Relaxed structures from a DFT study of an N vacancy near the interface of Al2O3 on GaN(0001)

They can include metastable forms and reference structures, such as a clean host or a free molecule. Learned potentials proposed many of the starting structures, and made any amorphous part.

A reaction's end (Al52Ga75H5N74O79, charge +2), relaxed in r2SCAN:
285
Lattice="11.4785 0 0 -0.4415 11.47 0 -0.3313 -0.3754 23.6772" pbc="T T T"
N 7.851 5.502 0.042
N 0.794 10.1 0.033
N 8.735 2.467 0.107
N 2.52 4.014 0.079
N 10.948 4.793 0.114
N 6.951 8.559 0.149
N 6.534 0.18 0.226
N 0.333 1.696 0.185
N 4.743 6.27 0.171
N 3.899 9.372 0.184
N 1.683 7.067 0.254
N 10.037 7.842 0.31
N 9.15 10.905 0.276
Ga 5.155 1.492 0.658
Ga 2.157 2.201 0.684
Ga 10.469 3.014 0.748
Ga 7.346 3.741 0.66
Ga 4.308 4.471 0.737
Ga 2.545 10.64 0.725
Ga 8.292 0.745 0.834
Ga 1.216 5.244 0.774
Ga 9.564 5.997 0.774
Ga 6.549 6.754 0.758
Ga 3.486 7.583 0.79
Ga 0.348 8.374 0.789
Ga 8.662 9.11 0.847
Ga 5.662 9.839 0.808
Ga 10.962 11.348 0.776
N 5.184 1.446 2.659
N 2.107 2.213 2.668
N 10.5 2.979 2.715
N 7.393 3.734 2.674
N 4.3 4.495 2.712
N 9.603 6.023 2.746
N 6.521 6.79 2.731
N 2.54 10.633 2.701
N 10.954 11.38 2.732
N 8.285 0.701 2.771
N 1.218 5.279 2.76
N 3.435 7.574 2.76
N 0.356 8.344 2.762
N 8.697 9.12 2.788
N 5.643 9.862 2.756
Ga 10.022 7.841 3.219
Ga 3.434 0.95 3.327
Ga 0.354 1.704 3.345
Ga 5.637 3.216 3.319
Ga 2.55 3.978 3.347
Ga 7.827 5.498 3.345
Ga 4.759 6.267 3.344
Ga 1.68 7.059 3.3
Ga 6.505 0.193 3.354
Ga 8.721 2.491 3.357
Ga 10.924 4.745 3.366
Ga 6.937 8.57 3.379
Ga 3.868 9.379 3.355
Ga 0.803 10.136 3.384
Ga 9.179 10.906 3.372
H 10.835 6.948 4.905
N 6.523 0.171 5.309
N 3.428 0.949 5.292
N 0.352 1.683 5.31
N 8.745 2.464 5.32
N 5.632 3.221 5.285
N 2.528 4 5.314
N 10.932 4.764 5.342
N 7.816 5.502 5.308
N 4.722 6.293 5.303
N 10.224 7.687 5.285
N 6.982 8.565 5.33
N 3.862 9.35 5.312
N 0.813 10.107 5.335
N 9.206 10.856 5.328
Ga 5.191 1.444 5.948
Ga 4.313 4.492 5.932
Ga -0.076 -0.088 6.002
Ga 8.289 0.677 5.96
Ga 2.104 2.192 5.981
Ga 10.509 2.933 5.987
Ga 7.387 3.709 5.957
Ga 1.208 5.193 6.034
Ga 6.507 6.785 5.958
Ga 3.423 7.576 5.952
Ga 0.488 8.363 6.043
Ga 8.683 9.144 5.991
Ga 5.638 9.867 5.959
Ga 2.57 10.654 5.978
Ga 9.521 5.909 6.058
N -0.062 -0.108 7.945
N 8.305 0.65 7.904
N 5.182 1.439 7.889
N 2.1 2.195 7.933
N 10.525 2.942 7.938
N 7.419 3.726 7.9
N 4.315 4.502 7.867
N 6.539 6.801 7.89
N 3.415 7.563 7.884
N 0.371 8.301 7.95
N 8.788 9.06 7.895
N 5.642 9.865 7.895
N 2.542 10.625 7.917
N 1.217 5.26 7.963
N 9.598 6.001 7.952
Ga 5.638 3.219 8.513
Ga 4.768 6.286 8.496
Ga 6.98 8.598 8.525
Ga 3.871 9.362 8.545
Ga 6.519 0.193 8.559
Ga 3.433 0.928 8.594
Ga 0.356 1.66 8.646
Ga 8.741 2.436 8.552
Ga 2.586 3.962 8.562
Ga 10.901 4.725 8.616
Ga 7.82 5.507 8.594
Ga 1.691 7.044 8.618
Ga 10.078 7.769 8.601
Ga 0.809 10.091 8.639
Ga 9.208 10.871 8.586
N 5.636 3.247 10.428
N 4.783 6.317 10.408
N 7 8.657 10.442
N 6.495 0.241 10.496
N 3.404 0.918 10.538
N 8.747 2.44 10.48
N 2.605 3.969 10.507
N 7.814 5.523 10.534
N 10.08 7.744 10.536
N 3.86 9.367 10.473
N 9.226 10.872 10.518
N 0.351 1.626 10.628
N 10.883 4.734 10.566
N 1.704 7.021 10.571
N 0.809 10.01 10.582
Ga 1.232 5.206 11.028
Ga 7.396 3.704 11.063
Ga 4.386 4.55 11.08
Ga 6.512 6.862 11.088
Ga 3.499 7.584 11.102
Ga 8.78 9.101 11.105
Ga 5.641 9.917 11.068
Ga 8.286 0.656 11.184
Ga 5.154 1.513 11.175
Ga 2.131 2.203 11.219
Ga 10.479 2.914 11.164
Ga 2.548 10.606 11.22
Ga 9.538 6.013 11.295
Ga 0.345 8.232 11.276
Ga -0.505 11.263 11.314
H 8.327 0.582 12.715
O 1.109 5.033 12.847
O 6.594 7.397 12.837
O 4.793 1.937 12.939
O 7.323 3.356 12.875
O 4.791 4.783 12.909
O 3.894 7.508 12.891
O 9.086 8.961 12.923
O 5.335 10.004 12.874
O 1.835 2.456 13.045
O 10.397 3.005 13.085
O 9.04 6.131 13.136
O -0.242 10.711 13.098
O 2.56 10.833 13.089
O 0.232 7.851 13.162
Al 5.608 3.306 13.749
Al 8.15 7.677 13.68
Al 0.509 3.597 13.805
Al 5.303 8.394 13.817
Al 8.728 2.905 13.9
Al 4.044 6.066 13.922
Al 4.168 10.91 13.944
Al 0.849 6.384 13.954
Al 10.576 9.206 14.088
Al 1.139 11.138 14.321
Al 2.845 2.401 14.528
O 8.659 1.329 14.749
O -0.281 5.232 14.831
O 2.444 6.198 14.759
Al 9.349 5.737 14.921
O 6.971 8.631 14.856
O 5.544 0.481 15.01
O 4.121 3.605 14.984
O 4.258 9.433 14.973
O 5.092 6.865 15.066
O 9.65 7.628 15.101
O 3.057 0.739 15.207
O 0.428 0.781 15.196
O 6.659 2.985 15.224
O 8.981 4.023 15.192
O 0.711 9.613 15.229
O 9.445 10.253 15.223
Al 10.152 0.511 15.381
O 1.367 3.148 15.36
Al 7.032 1.18 15.595
O 7.54 5.955 15.653
Al 7.96 9.653 15.949
Al 6.507 7.328 16.134
Al 7.46 4.234 16.288
Al 4.508 0.851 16.498
Al 2.44 6.512 16.502
Al 0.629 1.999 16.645
Al -0.138 5.099 16.638
O 7.257 11.106 16.568
Al 4.335 3.974 16.716
Al 4.082 9.177 16.663
O 10.327 1.485 16.838
O 0.749 6.563 16.854
O 2.61 8.229 16.853
Al 0.975 9.069 16.886
O 9.744 5.835 16.972
Al 9.617 7.619 17.022
O 7.97 8.283 17.089
O 6.147 1.457 17.208
O 3.807 2.377 17.266
O 5.912 4.541 17.355
O 3.214 5.219 17.416
O 5.333 8.069 17.355
O 10.76 8.911 17.436
O 0.03 3.598 17.521
O 3.981 10.769 17.466
O 8.494 3.838 17.779
Al 9.532 2.467 18.035
Al 7.135 0.379 18.084
O 1.518 1.418 18.133
O 1.55 9.855 18.471
Al 9.055 5.373 18.704
O 8.484 1.193 18.768
Al 3.271 2.321 18.947
O 9.691 7.228 19.016
Al 5.067 7.686 19.064
Al 10.268 9.321 19.11
Al 1.53 -0.018 19.2
Al 5.88 4.644 19.178
O 5.902 10.803 19.259
O -0.633 11.038 19.299
Al 0.305 3.478 19.386
O 2.132 3.686 19.376
Al 2.917 5.332 19.371
O 4.638 6.02 19.427
O 3.744 8.822 19.445
O 8.683 10.132 19.383
Al 4.09 10.664 19.361
O 10.552 2.213 19.498
O 10.688 4.963 19.497
O 1.654 6.651 19.45
O 3.39 0.612 19.608
Al 1.937 8.455 19.647
Al 9.861 0.515 19.681
O 4.798 3.279 19.662
O 7.518 5.218 19.707
Al -0.206 6.682 19.831
O 6.493 8.099 19.945
Al 7.107 9.694 19.867
O 0.104 8.522 20.088
O 1.574 -0.274 21.138
O 0.526 3.614 21.322
O 3.026 5.157 21.311
O 3.977 10.634 21.334
O 9.324 0.645 21.417
O 6.719 2.084 21.35
Al 5.228 2.945 21.528
O 5.794 4.773 21.544
O 2.03 8.649 21.476
O 3.406 2.296 21.566
O 8.946 3.866 21.585
Al 7.587 5.136 21.63
O 10.79 6.338 21.581
O 7.231 9.764 21.643
Al 3.162 0.468 21.66
O 8.016 6.923 21.739
Al 0.468 9.598 21.746
Al 2.229 3.649 21.846
O 4.825 7.646 21.754
O 10.021 9.269 21.762
Al 8.338 2.14 21.887
Al 10.598 4.529 21.883
Al 6.623 8.073 21.875
Al 4.47 5.902 21.972
Al 3.659 9.01 21.992
Al 9.621 7.536 22.144
Al 8.757 10.489 22.125
H -0.018 1.303 22.84
H 6.237 -0.224 22.881
H 1.353 6.712 22.909
N 3.088 0.52 23.65
N 5.255 2.871 23.656

A reaction's end (Al52Ga75H5N74O79, charge +2), relaxed in r2SCAN:
285
Lattice="11.4785 0 0 -0.4415 11.47 0 -0.3313 -0.3754 23.6772" pbc="T T T"
N 7.854 5.493 0.042
N 0.796 10.078 0.045
N 8.731 2.449 0.101
N 2.531 3.997 0.061
N 10.949 4.779 0.115
N 6.535 0.165 0.228
N 0.342 1.674 0.174
N 4.748 6.26 0.172
N 6.963 8.55 0.157
N 3.904 9.36 0.188
N 1.685 7.061 0.254
N 10.043 7.83 0.304
N 9.153 10.886 0.285
Ga 5.158 1.478 0.657
Ga 2.163 2.188 0.676
Ga 10.471 2.986 0.711
Ga 7.349 3.732 0.655
Ga 4.315 4.459 0.731
Ga 1.233 5.232 0.742
Ga 2.547 10.624 0.731
Ga 8.293 0.725 0.835
Ga 9.564 6 0.773
Ga 6.554 6.747 0.762
Ga 3.49 7.572 0.792
Ga 0.339 8.354 0.816
Ga 5.668 9.824 0.815
Ga 10.965 11.328 0.782
Ga 8.678 9.086 0.876
N 5.184 1.436 2.659
N 2.113 2.2 2.663
N 10.498 2.932 2.688
N 7.397 3.725 2.671
N 4.31 4.485 2.706
N 1.236 5.254 2.729
N 9.611 6.002 2.746
N 6.53 6.784 2.734
N 2.539 10.617 2.708
N 10.957 11.362 2.737
N 8.284 0.684 2.773
N 3.44 7.558 2.762
N 0.355 8.313 2.791
N 8.723 9.086 2.811
N 5.645 9.849 2.761
Ga 10.934 4.695 3.222
Ga 3.435 0.934 3.329
Ga 0.365 1.682 3.331
Ga 8.714 2.475 3.342
Ga 5.642 3.205 3.316
Ga 2.565 3.962 3.34
Ga 7.832 5.49 3.345
Ga 4.77 6.258 3.342
Ga 1.687 7.034 3.294
Ga 6.503 0.181 3.356
Ga 10.041 7.797 3.368
Ga 6.952 8.566 3.396
Ga 3.87 9.364 3.361
Ga 0.801 10.112 3.39
Ga 9.178 10.884 3.385
H 11.121 5.885 4.921
N 6.514 0.178 5.311
N 3.417 0.938 5.296
N 0.352 1.717 5.302
N 8.75 2.493 5.309
N 5.648 3.215 5.284
N 2.56 3.993 5.309
N 11.012 4.924 5.282
N 7.814 5.516 5.309
N 4.733 6.288 5.302
N 10.07 7.785 5.341
N 6.967 8.586 5.344
N 3.845 9.339 5.317
N 0.786 10.093 5.342
N 9.189 10.889 5.338
Ga 5.184 1.443 5.949
Ga 4.342 4.487 5.931
Ga 11.386 -0.08 5.998
Ga 8.279 0.679 5.961
Ga 2.113 2.203 5.984
Ga 10.485 2.879 6.002
Ga 7.392 3.733 5.96
Ga 1.366 5.298 6.044
Ga 6.501 6.81 5.959
Ga 3.427 7.561 5.955
Ga 0.303 8.364 6.03
Ga 8.733 9.114 5.979
Ga 5.633 9.868 5.962
Ga 2.547 10.636 5.982
Ga 9.47 6.075 6.062
N -0.073 -0.084 7.942
N 8.298 0.68 7.907
N 5.175 1.452 7.89
N 2.098 2.21 7.933
N 10.525 2.98 7.916
N 7.414 3.745 7.901
N 4.318 4.513 7.866
N 6.535 6.819 7.894
N 3.411 7.575 7.887
N 0.348 8.313 7.946
N 8.767 9.096 7.92
N 5.631 9.884 7.9
N 2.531 10.634 7.919
N 1.231 5.279 7.965
N 9.59 6.029 7.955
Ga 5.635 3.23 8.516
Ga 4.766 6.3 8.5
Ga 6.975 8.623 8.529
Ga 3.864 9.375 8.546
Ga 6.512 0.208 8.561
Ga 3.427 0.935 8.592
Ga 0.358 1.676 8.643
Ga 8.731 2.46 8.552
Ga 2.591 3.975 8.567
Ga 10.906 4.764 8.596
Ga 7.815 5.526 8.597
Ga 1.682 7.072 8.619
Ga 10.055 7.804 8.622
Ga 0.795 10.103 8.632
Ga 9.194 10.889 8.591
N 5.633 3.258 10.432
N 4.779 6.329 10.411
N 6.491 0.258 10.5
N 3.399 0.929 10.536
N 8.748 2.461 10.475
N 2.604 3.983 10.508
N 7.81 5.538 10.538
N 6.99 8.673 10.451
N 3.854 9.38 10.474
N 9.219 10.893 10.527
N 0.345 1.644 10.62
N 10.882 4.752 10.55
N 1.699 7.039 10.572
N 10.07 7.762 10.552
N 0.799 10.024 10.579
Ga 1.23 5.222 11.023
Ga 7.393 3.72 11.065
Ga 4.385 4.563 11.083
Ga 6.508 6.879 11.092
Ga 3.495 7.598 11.104
Ga 8.769 9.121 11.115
Ga 5.633 9.933 11.072
Ga 8.281 0.677 11.186
Ga 5.147 1.524 11.177
Ga 2.127 2.215 11.212
Ga 10.479 2.935 11.16
Ga 2.539 10.615 11.218
Ga 9.535 6.027 11.296
Ga 0.338 8.247 11.281
Ga -0.511 11.277 11.317
H 8.318 0.618 12.717
O 1.102 5.039 12.842
O 6.592 7.402 12.844
O 4.777 1.947 12.944
O 7.321 3.358 12.875
O 4.793 4.79 12.913
O 3.896 7.521 12.892
O 9.081 8.971 12.933
O 5.33 10.018 12.878
O 1.834 2.459 13.035
O 10.399 3.014 13.081
O 9.041 6.136 13.138
O -0.245 10.717 13.102
O 2.553 10.83 13.087
O 0.228 7.855 13.165
Al 8.149 7.681 13.685
Al 5.608 3.31 13.754
Al 0.516 3.6 13.803
Al 5.304 8.409 13.82
Al 8.729 2.907 13.9
Al 4.05 6.077 13.919
Al 0.851 6.388 13.954
Al 4.157 10.923 13.951
Al 10.574 9.209 14.094
Al 1.139 11.129 14.326
Al 2.858 2.393 14.509
O 8.666 1.332 14.752
O -0.274 5.234 14.836
O 2.449 6.195 14.752
Al 9.353 5.74 14.923
O 6.97 8.637 14.861
O 5.553 0.487 15.011
O 4.128 3.598 14.986
O 4.258 9.442 14.976
O 5.09 6.873 15.071
O 9.646 7.63 15.105
O 3.073 0.729 15.195
O 0.439 0.774 15.211
O 6.665 2.985 15.223
O 8.979 4.028 15.188
O 0.709 9.6 15.231
O 9.449 10.259 15.232
O 1.381 3.14 15.348
Al 10.161 0.517 15.388
Al 7.039 1.182 15.597
O 7.542 5.959 15.66
Al 7.964 9.656 15.953
Al 6.508 7.333 16.137
Al 7.46 4.236 16.286
Al 4.516 0.851 16.5
Al 2.454 6.516 16.494
Al 0.641 2.011 16.647
Al -0.123 5.121 16.642
O 7.259 11.108 16.571
Al 4.332 3.968 16.717
Al 4.09 9.182 16.666
O 10.333 1.514 16.832
O 0.753 6.604 16.827
O 2.627 8.227 16.851
Al 0.971 9.027 16.882
O 9.752 5.836 16.975
Al 9.61 7.619 17.028
O 7.968 8.287 17.094
O 6.153 1.46 17.212
O 3.806 2.371 17.268
O 5.91 4.537 17.354
O 3.205 5.213 17.414
O 5.339 8.072 17.36
O 10.754 8.907 17.439
O 0.078 3.622 17.52
O 3.989 10.771 17.471
O 8.496 3.838 17.777
Al 9.514 2.457 18.041
Al 7.13 0.372 18.087
O 1.521 1.418 18.139
O 1.548 9.837 18.467
Al 9.057 5.37 18.707
O 8.484 1.181 18.771
Al 3.274 2.311 18.951
O 9.689 7.22 19.021
Al 5.071 7.682 19.067
Al 10.274 9.321 19.113
Al 1.537 -0.03 19.194
Al 5.882 4.638 19.177
O 5.906 10.795 19.264
O -0.628 11.036 19.297
Al 0.31 3.474 19.381
O 2.141 3.678 19.395
Al 2.919 5.328 19.372
O 4.64 6.014 19.422
O 1.651 6.643 19.444
O 3.746 8.814 19.448
O 8.689 10.127 19.387
Al 4.094 10.655 19.366
O 10.55 2.213 19.489
O 10.687 4.957 19.499
O 3.39 0.598 19.608
Al 1.938 8.447 19.649
Al 9.865 0.508 19.684
O 4.803 3.27 19.66
O 7.519 5.211 19.707
Al -0.208 6.676 19.836
O 6.497 8.092 19.948
Al 7.113 9.686 19.87
O 0.105 8.514 20.092
O 1.577 -0.29 21.141
O 6.719 2.068 21.341
O 0.525 3.603 21.32
O 3.03 5.154 21.31
O 3.98 10.623 21.337
O 9.33 0.635 21.42
Al 5.231 2.932 21.524
O 5.796 4.762 21.544
O 2.034 8.635 21.479
O 3.412 2.28 21.56
O 8.945 3.854 21.584
Al 7.589 5.128 21.631
O 10.792 6.329 21.583
O 7.236 9.757 21.646
Al 3.164 0.453 21.662
O 8.019 6.914 21.739
Al 2.235 3.637 21.825
O 4.831 7.638 21.757
O 10.027 9.263 21.765
Al 0.472 9.583 21.756
Al 8.335 2.127 21.882
Al 10.596 4.519 21.878
Al 6.629 8.066 21.883
Al 4.475 5.893 21.975
Al 3.664 8.999 21.996
Al 9.624 7.53 22.145
Al 8.762 10.478 22.134
H 0 1.266 22.829
H 6.237 -0.241 22.883
H 1.352 6.728 22.91
N 3.091 0.504 23.65
N 5.261 2.857 23.653

A reaction's end (Al52Ga75H5N74O79, charge +2), relaxed in r2SCAN:
285
Lattice="11.4785 0 0 -0.4415 11.47 0 -0.3313 -0.3754 23.6772" pbc="T T T"
N 7.866 5.492 0.034
N 0.79 10.091 0.028
N 8.74 2.458 0.102
N 2.526 4 0.058
N 10.949 4.785 0.102
N 6.97 8.554 0.141
N 6.543 0.177 0.213
N 0.335 1.688 0.18
N 4.753 6.261 0.173
N 3.906 9.366 0.19
N 1.689 7.065 0.271
N 10.042 7.832 0.29
N 9.153 10.89 0.279
Ga 5.162 1.481 0.652
Ga 2.158 2.191 0.675
Ga 10.472 3.009 0.744
Ga 7.356 3.734 0.655
Ga 4.313 4.449 0.711
Ga 1.219 5.224 0.748
Ga 6.574 6.75 0.739
Ga 2.538 10.637 0.707
Ga 8.301 0.736 0.835
Ga 9.577 5.999 0.781
Ga 3.499 7.577 0.78
Ga 0.33 8.371 0.794
Ga 5.686 9.836 0.788
Ga 10.96 11.343 0.778
Ga 8.684 9.089 0.87
N 5.187 1.432 2.654
N 2.108 2.203 2.66
N 10.504 2.973 2.71
N 7.398 3.728 2.668
N 4.307 4.46 2.682
N 1.225 5.249 2.727
N 9.621 6.014 2.746
N 6.559 6.788 2.705
N 5.67 9.863 2.734
N 2.527 10.639 2.682
N 10.953 11.375 2.731
N 8.291 0.694 2.769
N 3.46 7.565 2.795
N 0.346 8.339 2.762
N 8.726 9.092 2.803
Ga 1.635 7.03 3.215
Ga 3.433 0.948 3.326
Ga 0.352 1.698 3.341
Ga 5.65 3.196 3.317
Ga 2.556 3.962 3.333
Ga 7.852 5.489 3.348
Ga 4.833 6.205 3.27
Ga 3.894 9.44 3.293
Ga 6.518 0.191 3.358
Ga 8.727 2.484 3.356
Ga 10.931 4.74 3.364
Ga 10.043 7.8 3.368
Ga 6.96 8.569 3.386
Ga 0.795 10.129 3.38
Ga 9.178 10.888 3.385
N 4.733 6.27 5.245
Ga 3.235 7.479 5.194
N 6.503 0.157 5.311
N 3.423 0.922 5.293
N 0.348 1.696 5.307
N 8.737 2.469 5.317
N 5.639 3.218 5.283
N 2.543 3.977 5.301
N 10.949 4.765 5.329
N 7.835 5.522 5.305
N 10.077 7.798 5.328
N 6.957 8.579 5.332
N 3.833 9.323 5.271
N 0.787 10.11 5.333
N 9.183 10.877 5.338
Ga 5.188 1.439 5.947
Ga 7.402 3.735 5.948
Ga 4.32 4.491 5.923
Ga 6.502 6.8 5.943
Ga 11.373 -0.064 5.997
Ga 8.276 0.674 5.959
Ga 2.106 2.171 5.977
Ga 10.495 2.946 5.98
Ga 1.205 5.117 6.037
Ga 9.593 6.021 5.974
Ga 0.244 8.433 6.039
Ga 8.722 9.1 5.974
Ga 5.613 9.839 5.957
Ga 2.551 10.619 5.979
H 3.42 7.735 7.117
N -0.071 -0.097 7.945
N 8.295 0.667 7.906
N 5.173 1.45 7.889
N 2.095 2.207 7.929
N 10.521 2.954 7.932
N 7.414 3.739 7.893
N 4.314 4.517 7.859
N 9.605 6.022 7.913
N 6.532 6.814 7.881
N 0.351 8.311 7.938
N 8.762 9.087 7.916
N 5.622 9.878 7.899
N 2.537 10.629 7.922
N 1.221 5.272 7.951
N 3.424 7.595 8.119
Ga 8.735 2.45 8.545
Ga 5.639 3.229 8.507
Ga 4.802 6.27 8.53
Ga 6.971 8.616 8.526
Ga 6.516 0.207 8.558
Ga 3.424 0.943 8.593
Ga 0.348 1.671 8.643
Ga 2.589 3.972 8.564
Ga 10.883 4.743 8.599
Ga 7.837 5.524 8.563
Ga 1.635 7.05 8.646
Ga 10.042 7.783 8.606
Ga 3.882 9.438 8.628
Ga 0.798 10.103 8.64
Ga 9.193 10.88 8.587
N 5.631 3.258 10.424
N 4.785 6.32 10.434
N 6.989 8.667 10.449
N 6.49 0.251 10.498
N 3.397 0.93 10.539
N 8.742 2.455 10.474
N 2.601 3.981 10.508
N 7.816 5.537 10.516
N 10.073 7.756 10.542
N 3.859 9.394 10.534
N 9.22 10.887 10.524
N 0.347 1.638 10.627
N 10.879 4.745 10.554
N 1.69 7.031 10.588
N 0.804 10.02 10.586
Ga 1.223 5.212 11.033
Ga 7.393 3.72 11.056
Ga 4.382 4.554 11.093
Ga 6.517 6.869 11.094
Ga 3.495 7.593 11.117
Ga 8.772 9.115 11.107
Ga 5.651 9.932 11.095
Ga 8.282 0.674 11.183
Ga 5.151 1.524 11.173
Ga 2.124 2.215 11.221
Ga 10.473 2.927 11.156
Ga 2.534 10.627 11.242
Ga 9.533 6.022 11.29
Ga 0.333 8.245 11.289
Ga -0.513 11.275 11.316
H 8.316 0.61 12.713
O 1.101 5.037 12.85
O 6.596 7.396 12.845
O 4.793 1.945 12.935
O 7.318 3.37 12.871
O 4.782 4.785 12.92
O 3.89 7.511 12.905
O 9.084 8.969 12.927
O 5.356 10.007 12.9
O 1.831 2.464 13.05
O 10.39 3.011 13.08
O 9.04 6.135 13.134
O -0.241 10.717 13.1
O 2.56 10.845 13.108
O 0.228 7.86 13.174
Al 8.152 7.681 13.683
Al 5.604 3.31 13.751
Al 0.499 3.601 13.806
Al 5.307 8.389 13.828
Al 8.72 2.906 13.895
Al 4.037 6.067 13.933
Al 0.843 6.387 13.959
Al 4.173 10.9 13.951
Al 10.574 9.214 14.092
Al 1.135 11.151 14.33
Al 2.832 2.411 14.54
O 8.65 1.331 14.75
O -0.289 5.234 14.831
O 2.436 6.199 14.767
Al 9.343 5.736 14.919
O 6.971 8.628 14.865
O 5.529 0.486 15.015
O 4.115 3.606 14.992
O 4.254 9.426 14.979
O 5.091 6.862 15.072
O 9.647 7.627 15.104
O 0.414 0.792 15.191
O 3.036 0.754 15.227
O 6.655 2.984 15.223
O 8.979 4.02 15.19
O 0.709 9.627 15.237
O 9.442 10.254 15.228
Al 10.14 0.513 15.383
O 1.353 3.156 15.366
Al 7.022 1.18 15.596
O 7.539 5.951 15.653
Al 7.958 9.651 15.957
Al 6.508 7.323 16.139
Al 7.46 4.23 16.288
Al 4.496 0.852 16.503
Al 2.429 6.506 16.513
Al 0.62 1.993 16.648
Al -0.147 5.084 16.636
O 7.248 11.105 16.567
Al 4.335 3.973 16.722
Al 4.076 9.17 16.669
O 10.318 1.473 16.846
O 0.743 6.537 16.873
O 2.598 8.226 16.858
Al 0.976 9.088 16.892
O 9.738 5.83 16.973
Al 9.62 7.614 17.024
O 7.971 8.278 17.094
O 6.141 1.457 17.21
O 3.803 2.38 17.276
O 5.914 4.541 17.357
O 3.217 5.219 17.424
O 5.331 8.064 17.358
O 10.764 8.906 17.438
O 0.019 3.585 17.524
O 3.975 10.764 17.466
O 8.492 3.831 17.779
Al 9.528 2.46 18.041
Al 7.129 0.378 18.084
O 1.509 1.415 18.137
O 1.555 9.858 18.477
Al 9.056 5.367 18.703
O 8.478 1.188 18.773
Al 3.282 2.321 18.959
O 9.696 7.224 19.018
Al 5.069 7.681 19.066
Al 10.266 9.311 19.114
Al 1.527 -0.018 19.205
Al 5.886 4.641 19.178
O 5.899 10.797 19.256
O -0.633 11.028 19.306
Al 0.305 3.465 19.385
O 2.135 3.682 19.384
Al 2.92 5.329 19.372
O 4.643 6.015 19.434
O 3.745 8.815 19.446
O 8.68 10.127 19.37
Al 4.088 10.658 19.358
O 10.548 2.203 19.503
O 10.689 4.955 19.495
O 1.661 6.647 19.454
O 3.391 0.608 19.608
Al 1.939 8.45 19.649
Al 9.857 0.504 19.68
O 4.806 3.275 19.663
O 7.521 5.214 19.705
Al -0.199 6.674 19.825
O 6.495 8.095 19.942
Al 7.107 9.691 19.862
O 0.11 8.516 20.086
O 1.576 -0.279 21.139
O 6.726 2.071 21.341
O 0.526 3.602 21.317
O 3.03 5.153 21.311
O 3.979 10.627 21.333
O 9.327 0.633 21.417
Al 5.238 2.935 21.527
O 5.8 4.765 21.547
O 2.033 8.643 21.48
O 3.412 2.288 21.555
O 8.949 3.855 21.575
Al 7.595 5.127 21.629
O 10.798 6.331 21.575
O 7.233 9.761 21.637
Al 3.166 0.462 21.655
O 8.02 6.915 21.728
O 10.021 9.263 21.75
Al 0.466 9.591 21.743
Al 2.232 3.639 21.827
O 4.831 7.642 21.757
Al 8.344 2.13 21.882
Al 10.598 4.521 21.872
Al 6.633 8.068 21.87
Al 4.477 5.896 21.967
Al 3.664 9.004 21.991
Al 9.624 7.527 22.132
Al 8.758 10.479 22.13
H -0.02 1.293 22.835
H 6.251 -0.218 22.868
H 1.362 6.724 22.925
N 3.093 0.515 23.641
N 5.266 2.857 23.643
